Relaxed crystal structures

Sn5Sb2Te8 (P-3m1), relaxed in r2SCAN+rVV10:
{"group": "P-3m1", "cell": {"a": 4.411, "c": 28.533}, "sites": [["Sn", "1a", 0, 0, 0], ["Te", "2d", "1/3", "2/3", 0.065], ["Sn", "2d", "2/3", "1/3", 0.1303], ["Te", "2c", 0, 0, 0.1951], ["Sn", "2d", "1/3", "2/3", 0.261], ["Te", "2d", "2/3", "1/3", 0.3249], ["Sb", "2c", 0, 0, 0.3933], ["Te", "2d", "1/3", "2/3", 0.45]]}

Sn5As2Te8 (P-3m1), relaxed in r2SCAN+rVV10:
{"group": "P-3m1", "cell": {"a": 4.332, "c": 27.909}, "sites": [["Sn", "1a", 0, 0, 0], ["Te", "2d", "1/3", "2/3", 0.0677], ["Sn", "2d", "2/3", "1/3", 0.1361], ["Te", "2c", 0, 0, 0.2032], ["Sn", "2d", "1/3", "2/3", 0.2726], ["Te", "2d", "2/3", "1/3", 0.3379], ["As", "2c", 0, 0, 0.4024], ["Te", "2d", "1/3", "2/3", 0.4531]]}

Sn3Ge2Sb2Te8 (P-3m1), relaxed in r2SCAN+rVV10:
{"group": "P-3m1", "cell": {"a": 4.334, "c": 28.174}, "sites": [["Sn", "1a", 0, 0, 0], ["Te", "2d", "1/3", "2/3", 0.0672], ["Ge", "2d", "2/3", "1/3", 0.1261], ["Te", "2c", 0, 0, 0.1847], ["Sn", "2d", "1/3", "2/3", 0.2526], ["Te", "2d", "2/3", "1/3", 0.3188], ["Sb", "2c", 0, 0, 0.3891], ["Te", "2d", "1/3", "2/3", 0.4479]]}

Sn5Sb2Te6Se2 (P-3m1), relaxed in r2SCAN+rVV10:
{"group": "P-3m1", "cell": {"a": 4.349, "c": 28.141}, "sites": [["Sn", "1a", 0, 0, 0], ["Te", "2d", "1/3", "2/3", 0.0672], ["Sn", "2d", "2/3", "1/3", 0.1346], ["Se", "2c", 0, 0, 0.1929], ["Sn", "2d", "1/3", "2/3", 0.2528], ["Te", "2d", "2/3", "1/3", 0.319], ["Sb", "2c", 0, 0, 0.3893], ["Te", "2d", "1/3", "2/3", 0.448]]}

Sn5Sb2Te8 (P-3m1), relaxed in r2SCAN+rVV10:
{"group": "P-3m1", "cell": {"a": 4.391, "c": 28.985}, "sites": [["Sn", "1a", 0, 0, 0], ["Te", "2d", "1/3", "2/3", 0.0643], ["Sn", "2d", "2/3", "1/3", 0.1293], ["Te", "2c", 0, 0, 0.1926], ["Sb", "2d", "1/3", "2/3", 0.2599], ["Te", "2d", "2/3", "1/3", 0.3166], ["Sn", "2c", 0, 0, 0.3953], ["Te", "2d", "1/3", "2/3", 0.4485]]}

Sn5Sb2Te8 (I4/mmm), relaxed in r2SCAN+rVV10:
{"group": "I4/mmm", "cell": {"a": 8.773, "c": 12.489}, "sites": [["Sn", "2b", 0, 0, 0.5], ["Sn", "8f", 0.25, 0.25, 0.25], ["Sb", "4c", 0, 0.5, 0], ["Te", "4e", 0, 0, 0.2484], ["Te", "8h", 0.2454, 0.2454, 0], ["Te", "4d", 0, 0.5, 0.25]]}
